Relaxed structures: Mg6SnO8

In Mg6SnO8, every Sn atom was replaced by Hf or Pb. Each began in the structure of Mg6SnO8, and the atoms and the lattice relaxed within its symmetry.

Mg6SnO8 (Fm-3m), relaxed in PBEsol+D3(BJ) (VASP):
{"group": "Fm-3m", "cell": {"a": 8.475}, "sites": [["Mg", "24d", 0, 0.25, 0.25], ["O", "8c", 0.25, 0.25, 0.25], ["O", "24e", 0, 0, 0.2418], ["Sn", "4a", 0, 0, 0]]}

Mg6PbO8 (Fm-3m), relaxed in PBEsol+D3(BJ) (VASP):
{"group": "Fm-3m", "cell": {"a": 8.553}, "sites": [["Mg", "24d", 0, 0.25, 0.25], ["O", "8c", 0.25, 0.25, 0.25], ["O", "24e", 0, 0, 0.2506], ["Pb", "4a", 0, 0, 0]]}

Mg6PbO8 (Fm-3m), relaxed in r2SCAN+rVV10 (our DFT code):
{"group": "Fm-3m", "cell": {"a": 8.59}, "sites": [["Mg", "24d", 0, 0.25, 0.25], ["O", "8c", 0.25, 0.25, 0.25], ["O", "24e", 0, 0, 0.2475], ["Pb", "4a", 0, 0, 0]]}
